Relaxed structures from a DFT study of AlMe3 adsorbed on GaN(10-10), with one OH on each top Ga and one H on each top N

They can include metastable forms and reference structures, such as a clean host or a free molecule. Learned potentials proposed many of the starting structures, and made any amorphous part.

A slab (AlC3Ga48H33N48O12), relaxed in r2SCAN+rVV10 with the first 66 atoms held:
145
Lattice="10.8451 0 0 -4.9375 9.0948 0 0 0 35" pbc="T T F"
H 3.904 1.335 5
H 6.695 2.85 5.001
H -1.358 4.366 5.001
H 1.434 5.881 5.001
H 4.227 7.397 5
H -3.826 8.913 5
O 1.875 0.175 5.474
O 4.667 1.692 5.474
O 7.458 3.207 5.474
O -0.595 4.723 5.474
O 2.197 6.238 5.474
O 4.99 7.754 5.474
H 8.355 1.286 6.27
H 0.302 2.801 6.27
H 3.094 4.317 6.27
H 5.886 5.833 6.27
H -2.167 7.349 6.27
H 0.626 8.865 6.27
Ga 1.416 0.73 7.147
Ga 4.208 2.245 7.147
Ga 7 3.761 7.147
Ga -1.053 5.277 7.147
Ga 1.739 6.793 7.147
Ga 4.531 8.308 7.147
N 8.535 0.926 7.213
N 0.482 2.442 7.213
N 3.275 3.957 7.213
N 6.067 5.473 7.213
N -1.986 6.989 7.213
N 0.806 8.505 7.213
Ga 6.812 0.773 8.089
N 3.098 0.956 8.089
Ga -1.241 2.288 8.089
N 5.89 2.471 8.09
Ga 1.551 3.804 8.089
N -2.163 3.987 8.09
Ga 4.343 5.32 8.089
N 0.629 5.503 8.089
Ga -3.71 6.836 8.089
N 3.421 7.019 8.089
Ga -0.918 8.352 8.089
N -4.632 8.535 8.089
Ga 0.002 0.001 9.917
N 7.124 0.199 9.915
Ga 2.794 1.516 9.917
N -0.929 1.715 9.915
Ga 5.586 3.032 9.918
N 1.863 3.231 9.915
Ga -2.467 4.548 9.918
N 4.656 4.747 9.915
Ga 0.325 6.064 9.917
N -3.397 6.262 9.915
Ga 3.117 7.58 9.917
N -0.605 7.778 9.915
Ga 5.424 0.001 10.837
N 1.702 0.199 10.839
Ga 8.216 1.518 10.838
N 4.494 1.715 10.839
Ga 0.163 3.033 10.837
N 7.285 3.231 10.84
Ga 2.955 4.549 10.837
N -0.767 4.746 10.839
Ga 5.747 6.064 10.838
N 2.025 6.262 10.839
Ga -2.306 7.58 10.837
N 4.817 7.778 10.839
Ga 1.395 0.758 12.673
N 8.528 0.961 12.676
Ga 4.189 2.275 12.669
N 0.46 2.469 12.675
Ga 6.985 3.791 12.673
N 3.263 3.988 12.662
Ga -1.074 5.304 12.673
N 6.058 5.506 12.666
Ga 1.72 6.823 12.668
N -2.006 7.016 12.666
Ga 4.515 8.34 12.673
N 0.789 8.534 12.66
Ga 6.816 0.759 13.577
N 3.097 0.955 13.59
Ga -1.231 2.272 13.618
N 5.889 2.473 13.586
Ga 1.561 3.792 13.573
N -2.161 3.984 13.606
Ga 4.356 5.309 13.577
N 0.629 5.502 13.589
Ga -3.702 6.824 13.596
N 3.422 7.017 13.586
Ga -0.912 8.336 13.579
N -4.634 8.541 13.609
Ga -0.002 0.009 15.444
N 7.119 0.195 15.388
Ga 2.792 1.527 15.415
Ga 5.58 3.043 15.412
N 1.876 3.232 15.393
Ga 8.366 4.564 15.432
N 4.669 4.747 15.399
Ga 0.315 6.085 15.412
N -3.398 6.261 15.423
Ga 3.108 7.6 15.408
N -0.608 7.774 15.396
N -0.921 1.717 15.486
N 1.729 0.169 16.305
N 4.517 1.679 16.284
Ga 0.201 3.039 16.346
N 7.297 3.2 16.298
Ga 2.985 4.536 16.311
N -0.749 4.723 16.298
N 2.044 6.233 16.282
N 4.827 7.741 16.292
Ga 0.502 9.054 16.347
Ga 8.194 1.475 16.378
Ga 5.762 6.033 16.366
Ga -2.28 7.543 16.362
H 4.326 2.017 17.232
H 7.081 3.549 17.239
H -0.95 5.078 17.241
H 1.838 6.578 17.227
H 4.607 8.071 17.239
H 1.562 0.473 17.268
O 8.203 0.621 17.982
O 3.183 3.796 17.973
O 5.913 5.296 18.019
O -2.028 6.838 18.012
O 0.681 8.334 18.003
O 0.817 2.649 18.059
H 1.707 3.074 18.204
H 1.439 8.751 18.441
H 3.808 4.255 18.549
H -1.318 7.292 18.487
H 8.779 3.344 18.608
H 6.555 5.751 18.579
H 8.629 1.102 18.703
H 5.775 8.863 18.686
C 9.127 3.111 19.623
C 0.098 0.193 19.67
Al 0.059 2.185 19.732
H -3.839 8.923 19.935
H 8.278 2.647 20.138
H -1.583 4.088 20.102
H 5.312 8.805 20.367
H 2.336 2.602 20.902
H 1.397 4.092 20.874
C 1.322 3.006 21
H 1.026 2.838 22.04

A slab (AlC3Ga48H33N48O12), relaxed in r2SCAN+rVV10 with the first 66 atoms held:
145
Lattice="10.8451 0 0 -4.9375 9.0948 0 0 0 35" pbc="T T F"
H 3.904 1.335 5
H 6.695 2.85 5.001
H -1.358 4.366 5.001
H 1.434 5.881 5.001
H 4.227 7.397 5
H -3.826 8.913 5
O 1.875 0.175 5.474
O 4.667 1.692 5.474
O 7.458 3.207 5.474
O -0.595 4.723 5.474
O 2.197 6.238 5.474
O 4.99 7.754 5.474
H 8.355 1.286 6.27
H 0.302 2.801 6.27
H 3.094 4.317 6.27
H 5.886 5.833 6.27
H -2.167 7.349 6.27
H 0.626 8.865 6.27
Ga 1.416 0.73 7.147
Ga 4.208 2.245 7.147
Ga 7 3.761 7.147
Ga -1.053 5.277 7.147
Ga 1.739 6.793 7.147
Ga 4.531 8.308 7.147
N 8.535 0.926 7.213
N 0.482 2.442 7.213
N 3.275 3.957 7.213
N 6.067 5.473 7.213
N -1.986 6.989 7.213
N 0.806 8.505 7.213
Ga 6.812 0.773 8.089
N 3.098 0.956 8.089
Ga -1.241 2.288 8.089
N 5.89 2.471 8.09
Ga 1.551 3.804 8.089
N -2.163 3.987 8.09
Ga 4.343 5.32 8.089
N 0.629 5.503 8.089
Ga -3.71 6.836 8.089
N 3.421 7.019 8.089
Ga -0.918 8.352 8.089
N -4.632 8.535 8.089
Ga 0.002 0.001 9.917
N 7.124 0.199 9.915
Ga 2.794 1.516 9.917
N -0.929 1.715 9.915
Ga 5.586 3.032 9.918
N 1.863 3.231 9.915
Ga -2.467 4.548 9.918
N 4.656 4.747 9.915
Ga 0.325 6.064 9.917
N -3.397 6.262 9.915
Ga 3.117 7.58 9.917
N -0.605 7.778 9.915
Ga 5.424 0.001 10.837
N 1.702 0.199 10.839
Ga 8.216 1.518 10.838
N 4.494 1.715 10.839
Ga 0.163 3.033 10.837
N 7.285 3.231 10.84
Ga 2.955 4.549 10.837
N -0.767 4.746 10.839
Ga 5.747 6.064 10.838
N 2.025 6.262 10.839
Ga -2.306 7.58 10.837
N 4.817 7.778 10.839
Ga 1.395 0.758 12.673
N 8.528 0.962 12.676
Ga 4.188 2.275 12.668
N 0.46 2.469 12.675
Ga 6.985 3.791 12.673
N 3.262 3.989 12.662
Ga -1.074 5.304 12.673
N 6.058 5.506 12.666
Ga 1.72 6.824 12.668
N -2.006 7.016 12.666
Ga 4.515 8.34 12.673
N 0.789 8.534 12.66
Ga 6.816 0.759 13.577
N 3.096 0.956 13.589
Ga -1.231 2.272 13.618
N 5.889 2.473 13.585
Ga 1.561 3.793 13.573
N -2.161 3.984 13.606
Ga 4.356 5.309 13.577
N 0.629 5.503 13.589
Ga -3.703 6.824 13.596
N 3.422 7.018 13.586
Ga -0.912 8.337 13.579
N -4.635 8.542 13.609
Ga -0.003 0.009 15.444
N 7.119 0.195 15.388
Ga 2.792 1.528 15.415
Ga 5.579 3.044 15.411
N 1.875 3.233 15.393
Ga 8.366 4.564 15.431
N 4.668 4.747 15.399
Ga 0.315 6.085 15.413
N -3.399 6.261 15.423
Ga 3.108 7.601 15.409
N -0.609 7.775 15.396
N -0.922 1.717 15.486
N 1.728 0.171 16.304
N 4.516 1.679 16.283
Ga 0.2 3.04 16.346
N 7.295 3.201 16.295
Ga 2.985 4.537 16.312
N -0.749 4.723 16.298
N 2.044 6.234 16.283
N 4.827 7.742 16.294
Ga 0.501 9.054 16.347
Ga 8.192 1.476 16.378
Ga 5.762 6.034 16.366
Ga -2.281 7.544 16.361
H 4.325 2.019 17.231
H 7.079 3.55 17.236
H -0.95 5.077 17.241
H 1.837 6.579 17.227
H 4.608 8.071 17.241
H 1.563 0.476 17.267
O 8.194 0.625 17.983
O 3.184 3.796 17.974
O 5.913 5.295 18.018
O -2.033 6.842 18.014
O 0.678 8.333 18.003
O 0.817 2.644 18.059
H 1.706 3.07 18.205
H 1.435 8.752 18.442
H 3.811 4.254 18.547
H -1.321 7.294 18.488
H 8.769 3.357 18.558
H 6.562 5.744 18.576
H 8.627 1.1 18.703
H 5.797 8.884 18.697
C 9.117 3.164 19.582
C 0.035 0.221 19.695
Al 0.032 2.215 19.728
H -1.584 4.16 20.02
H 8.265 2.727 20.115
H -3.936 8.94 20.05
H 5.182 8.85 20.331
H 2.301 2.618 20.919
H 1.378 4.117 20.869
C 1.29 3.033 21.002
H 0.982 2.876 22.041

A slab (AlC3Ga48H33N48O12), relaxed in r2SCAN+rVV10 with the first 66 atoms held:
145
Lattice="10.8451 0 0 -4.9375 9.0948 0 0 0 35" pbc="T T F"
H 3.904 1.335 5
H 6.695 2.85 5.001
H -1.358 4.366 5.001
H 1.434 5.881 5.001
H 4.227 7.397 5
H -3.826 8.913 5
O 1.875 0.175 5.474
O 4.667 1.692 5.474
O 7.458 3.207 5.474
O -0.595 4.723 5.474
O 2.197 6.238 5.474
O 4.99 7.754 5.474
H 8.355 1.286 6.27
H 0.302 2.801 6.27
H 3.094 4.317 6.27
H 5.886 5.833 6.27
H -2.167 7.349 6.27
H 0.626 8.865 6.27
Ga 1.416 0.73 7.147
Ga 4.208 2.245 7.147
Ga 7 3.761 7.147
Ga -1.053 5.277 7.147
Ga 1.739 6.793 7.147
Ga 4.531 8.308 7.147
N 8.535 0.926 7.213
N 0.482 2.442 7.213
N 3.275 3.957 7.213
N 6.067 5.473 7.213
N -1.986 6.989 7.213
N 0.806 8.505 7.213
Ga 6.812 0.773 8.089
N 3.098 0.956 8.089
Ga -1.241 2.288 8.089
N 5.89 2.471 8.09
Ga 1.551 3.804 8.089
N -2.163 3.987 8.09
Ga 4.343 5.32 8.089
N 0.629 5.503 8.089
Ga -3.71 6.836 8.089
N 3.421 7.019 8.089
Ga -0.918 8.352 8.089
N -4.632 8.535 8.089
Ga 0.002 0.001 9.917
N 7.124 0.199 9.915
Ga 2.794 1.516 9.917
N -0.929 1.715 9.915
Ga 5.586 3.032 9.918
N 1.863 3.231 9.915
Ga -2.467 4.548 9.918
N 4.656 4.747 9.915
Ga 0.325 6.064 9.917
N -3.397 6.262 9.915
Ga 3.117 7.58 9.917
N -0.605 7.778 9.915
Ga 5.424 0.001 10.837
N 1.702 0.199 10.839
Ga 8.216 1.518 10.838
N 4.494 1.715 10.839
Ga 0.163 3.033 10.837
N 7.285 3.231 10.84
Ga 2.955 4.549 10.837
N -0.767 4.746 10.839
Ga 5.747 6.064 10.838
N 2.025 6.262 10.839
Ga -2.306 7.58 10.837
N 4.817 7.778 10.839
Ga 1.395 0.757 12.673
N 8.527 0.959 12.666
Ga 4.189 2.276 12.669
N 0.463 2.469 12.665
Ga 6.983 3.793 12.674
N 3.258 3.986 12.66
Ga -1.074 5.306 12.673
N 6.059 5.509 12.676
Ga 1.72 6.823 12.668
N -2.008 7.016 12.675
Ga 4.517 8.339 12.672
N 0.794 8.537 12.662
Ga 6.825 0.763 13.577
N 3.097 0.956 13.59
Ga -1.233 2.277 13.595
N 5.89 2.471 13.588
Ga 1.557 3.789 13.579
N -2.165 3.994 13.609
Ga 4.347 5.307 13.577
N 0.629 5.503 13.588
Ga -3.7 6.819 13.617
N 3.42 7.02 13.584
Ga -0.908 8.341 13.572
N -4.629 8.532 13.605
Ga -0.008 0.017 15.431
N 7.138 0.201 15.399
Ga 2.784 1.537 15.415
N -0.927 1.714 15.42
Ga 5.578 3.055 15.412
N 1.86 3.227 15.397
Ga -2.471 4.557 15.444
N 4.649 4.743 15.389
Ga 0.324 6.076 15.413
Ga 3.11 7.592 15.409
N -0.592 7.782 15.391
N -3.391 6.264 15.486
N 1.722 0.174 16.301
N 4.513 1.687 16.284
N 7.298 3.194 16.295
Ga 2.969 4.507 16.347
N -0.74 4.718 16.302
N 2.048 6.227 16.282
Ga -2.266 7.586 16.345
N 4.826 7.749 16.292
Ga 0.517 9.086 16.31
Ga 8.234 1.486 16.365
Ga 0.188 2.997 16.359
Ga 5.724 6.025 16.377
H 1.518 0.522 17.246
H 4.306 2.032 17.228
H 7.081 3.521 17.243
H 1.858 6.568 17.229
H 4.607 8.1 17.232
H -0.905 5.027 17.264
O 8.402 0.752 18.017
O 0.424 2.297 18.014
O 3.147 3.786 18.003
O 5.714 5.179 17.985
O -1.632 7.167 18.047
O 0.718 8.342 17.971
H -0.744 7.597 18.192
H 3.901 4.207 18.443
H 1.136 2.743 18.492
H 9.068 1.194 18.56
H 6.266 7.817 18.561
H 1.337 8.799 18.554
H 8.283 4.341 18.71
H 6.167 5.636 18.705
C -4.138 7.782 19.565
C -2.466 4.781 19.711
Al -2.416 6.775 19.725
H -3.923 8.828 19.818
H -1.526 4.393 20.122
H 5.901 7.468 20.236
H 7.58 4.331 20.31
H -1.008 8.645 20.836
H -0.118 7.126 20.862
C -1.117 7.563 20.976
H -1.397 7.414 22.023

A slab (AlC3Ga48H33N48O12), relaxed in r2SCAN+rVV10 with the first 66 atoms held:
145
Lattice="10.8451 0 0 -4.9375 9.0948 0 0 0 35" pbc="T T F"
H 3.904 1.335 5
H 6.695 2.85 5.001
H -1.358 4.366 5.001
H 1.434 5.881 5.001
H 4.227 7.397 5
H -3.826 8.913 5
O 1.875 0.175 5.474
O 4.667 1.692 5.474
O 7.458 3.207 5.474
O -0.595 4.723 5.474
O 2.197 6.238 5.474
O 4.99 7.754 5.474
H 8.355 1.286 6.27
H 0.302 2.801 6.27
H 3.094 4.317 6.27
H 5.886 5.833 6.27
H -2.167 7.349 6.27
H 0.626 8.865 6.27
Ga 1.416 0.73 7.147
Ga 4.208 2.245 7.147
Ga 7 3.761 7.147
Ga -1.053 5.277 7.147
Ga 1.739 6.793 7.147
Ga 4.531 8.308 7.147
N 8.535 0.926 7.213
N 0.482 2.442 7.213
N 3.275 3.957 7.213
N 6.067 5.473 7.213
N -1.986 6.989 7.213
N 0.806 8.505 7.213
Ga 6.812 0.773 8.089
N 3.098 0.956 8.089
Ga -1.241 2.288 8.089
N 5.89 2.471 8.09
Ga 1.551 3.804 8.089
N -2.163 3.987 8.09
Ga 4.343 5.32 8.089
N 0.629 5.503 8.089
Ga -3.71 6.836 8.089
N 3.421 7.019 8.089
Ga -0.918 8.352 8.089
N -4.632 8.535 8.089
Ga 0.002 0.001 9.917
N 7.124 0.199 9.915
Ga 2.794 1.516 9.917
N -0.929 1.715 9.915
Ga 5.586 3.032 9.918
N 1.863 3.231 9.915
Ga -2.467 4.548 9.918
N 4.656 4.747 9.915
Ga 0.325 6.064 9.917
N -3.397 6.262 9.915
Ga 3.117 7.58 9.917
N -0.605 7.778 9.915
Ga 5.424 0.001 10.837
N 1.702 0.199 10.839
Ga 8.216 1.518 10.838
N 4.494 1.715 10.839
Ga 0.163 3.033 10.837
N 7.285 3.231 10.84
Ga 2.955 4.549 10.837
N -0.767 4.746 10.839
Ga 5.747 6.064 10.838
N 2.025 6.262 10.839
Ga -2.306 7.58 10.837
N 4.817 7.778 10.839
Ga 1.4 0.761 12.673
N 8.519 0.955 12.66
Ga 4.187 2.274 12.673
N 0.475 2.477 12.676
Ga 6.981 3.791 12.67
N 3.252 3.985 12.675
Ga -1.067 5.306 12.672
N 6.055 5.504 12.663
Ga 1.718 6.82 12.673
N -1.994 7.022 12.666
Ga 4.512 8.339 12.668
N 0.786 8.532 12.666
Ga 6.818 0.757 13.579
N 3.096 0.962 13.608
Ga 9.609 2.275 13.576
N 5.889 2.471 13.591
Ga 1.561 3.787 13.617
N -2.163 3.988 13.586
Ga 4.353 5.308 13.573
N 0.631 5.499 13.606
Ga -3.696 6.824 13.577
N 3.421 7.018 13.588
Ga -0.91 8.34 13.596
N -4.631 8.533 13.585
Ga -0.008 0.021 15.407
N 7.121 0.195 15.396
Ga 2.79 1.524 15.444
N 9.911 1.711 15.388
Ga 5.584 3.043 15.417
Ga -2.473 4.559 15.413
N 4.668 4.748 15.393
Ga 0.313 6.08 15.431
N -3.384 6.262 15.398
Ga 3.107 7.6 15.412
N -0.606 7.776 15.423
N 1.871 3.232 15.485
N 1.711 0.162 16.29
Ga 8.232 1.474 16.347
N 4.52 1.685 16.306
N 7.309 3.194 16.284
Ga 2.993 4.555 16.345
N -0.756 4.716 16.299
Ga 5.778 6.052 16.31
N 2.043 6.238 16.297
N 4.836 7.749 16.281
Ga 0.141 2.99 16.378
Ga -2.291 7.549 16.366
Ga 0.512 9.059 16.362
H 1.491 0.491 17.236
H 7.118 3.533 17.232
H -0.971 5.066 17.24
H 1.842 6.595 17.24
H 4.631 8.094 17.226
H 4.352 1.986 17.27
O 8.413 0.754 18.003
O 0.152 2.139 17.982
O 5.977 5.313 17.973
O -2.14 6.814 18.019
O 0.769 8.35 18.011
O 3.609 4.169 18.059
H 4.499 4.594 18.203
H 9.17 1.173 18.44
H 6.603 5.772 18.547
H 1.479 8.805 18.485
H -1.503 7.273 18.581
H 2.611 1.254 18.691
H 0.57 2.627 18.704
H 0.727 4.838 18.66
C 2.95 1.681 19.643
Al 2.878 3.669 19.732
C 1.09 4.579 19.664
H 3.98 1.33 19.791
H 0.251 4.099 20.18
H 1.228 5.544 20.167
H 2.35 1.187 20.415
H 5.165 4.1 20.88
H 4.203 5.576 20.892
C 4.146 4.487 20.998
H 3.867 4.294 22.039

A slab (AlC3Ga48H33N48O12), relaxed in r2SCAN+rVV10 with the first 66 atoms held:
145
Lattice="10.8451 0 0 -4.9375 9.0948 0 0 0 35" pbc="T T F"
H 3.904 1.335 5
H 6.695 2.85 5.001
H -1.358 4.366 5.001
H 1.434 5.881 5.001
H 4.227 7.397 5
H -3.826 8.913 5
O 1.875 0.175 5.474
O 4.667 1.692 5.474
O 7.458 3.207 5.474
O -0.595 4.723 5.474
O 2.197 6.238 5.474
O 4.99 7.754 5.474
H 8.355 1.286 6.27
H 0.302 2.801 6.27
H 3.094 4.317 6.27
H 5.886 5.833 6.27
H -2.167 7.349 6.27
H 0.626 8.865 6.27
Ga 1.416 0.73 7.147
Ga 4.208 2.245 7.147
Ga 7 3.761 7.147
Ga -1.053 5.277 7.147
Ga 1.739 6.793 7.147
Ga 4.531 8.308 7.147
N 8.535 0.926 7.213
N 0.482 2.442 7.213
N 3.275 3.957 7.213
N 6.067 5.473 7.213
N -1.986 6.989 7.213
N 0.806 8.505 7.213
Ga 6.812 0.773 8.089
N 3.098 0.956 8.089
Ga -1.241 2.288 8.089
N 5.89 2.471 8.09
Ga 1.551 3.804 8.089
N -2.163 3.987 8.09
Ga 4.343 5.32 8.089
N 0.629 5.503 8.089
Ga -3.71 6.836 8.089
N 3.421 7.019 8.089
Ga -0.918 8.352 8.089
N -4.632 8.535 8.089
Ga 0.002 0.001 9.917
N 7.124 0.199 9.915
Ga 2.794 1.516 9.917
N -0.929 1.715 9.915
Ga 5.586 3.032 9.918
N 1.863 3.231 9.915
Ga -2.467 4.548 9.918
N 4.656 4.747 9.915
Ga 0.325 6.064 9.917
N -3.397 6.262 9.915
Ga 3.117 7.58 9.917
N -0.605 7.778 9.915
Ga 5.424 0.001 10.837
N 1.702 0.199 10.839
Ga 8.216 1.518 10.838
N 4.494 1.715 10.839
Ga 0.163 3.033 10.837
N 7.285 3.231 10.84
Ga 2.955 4.549 10.837
N -0.767 4.746 10.839
Ga 5.747 6.064 10.838
N 2.025 6.262 10.839
Ga -2.306 7.58 10.837
N 4.817 7.778 10.839
Ga 1.396 0.763 12.67
N 8.517 0.955 12.674
Ga 4.189 2.275 12.67
N 0.463 2.47 12.666
Ga 6.982 3.789 12.672
N 3.265 3.991 12.669
Ga -1.071 5.306 12.666
N 6.046 5.501 12.673
Ga 1.722 6.825 12.671
N -2.001 7.019 12.66
Ga 4.51 8.338 12.672
N 0.797 8.54 12.671
Ga 6.824 0.761 13.607
N 3.098 0.956 13.593
Ga 9.61 2.271 13.6
N 5.888 2.472 13.593
Ga 1.558 3.791 13.577
N -2.159 3.986 13.583
Ga 4.35 5.303 13.605
N 0.629 5.505 13.585
Ga -3.701 6.826 13.574
N 3.422 7.019 13.603
Ga -0.91 8.339 13.575
N -4.634 8.537 13.591
Ga -0.005 0.027 15.413
N 7.124 0.202 15.448
Ga 2.779 1.542 15.417
N 9.908 1.711 15.429
Ga 5.586 3.04 15.418
N 1.866 3.237 15.391
Ga -2.466 4.562 15.404
Ga 0.316 6.072 15.409
N -3.387 6.263 15.391
Ga 3.099 7.598 15.424
N -0.606 7.769 15.395
N 4.659 4.741 15.457
N 1.72 0.169 16.288
N 4.507 1.687 16.29
N 7.309 3.209 16.26
N -0.747 4.711 16.286
Ga 5.784 6.047 16.334
N 2.034 6.237 16.293
Ga -2.289 7.553 16.334
N 4.833 7.75 16.285
Ga 0.479 9.064 16.341
Ga 8.242 1.485 16.448
Ga 0.188 2.995 16.361
Ga 2.955 4.516 16.373
H 1.522 0.531 17.229
H 7.109 3.516 17.214
H -0.949 5.055 17.229
H 1.838 6.549 17.248
H 4.375 2.015 17.251
H 4.692 8.021 17.259
O 0.554 2.36 18.02
O -2.1 6.848 18.011
O 0.53 8.31 18.012
O 2.947 3.934 18.09
O 6.162 5.62 18.075
H 1.34 2.834 18.346
H 7.01 6.017 18.342
C 8.49 1.093 18.365
H -1.337 7.258 18.442
H 3.811 3.747 18.493
H 9.479 0.691 18.596
H 7.733 0.402 18.744
H 5.815 4.144 18.673
H 0.674 8.914 18.746
H 8.451 2.04 18.916
O 5.559 3.21 18.906
Al 6.319 2.518 20.285
H 4.604 0.578 20.435
H 8.205 4.237 20.525
C 5.543 0.849 20.927
H 1.283 9.086 20.869
C 7.705 3.53 21.193
H 8.474 2.885 21.626
H 5.309 0.96 21.991
H 7.286 4.118 22.016
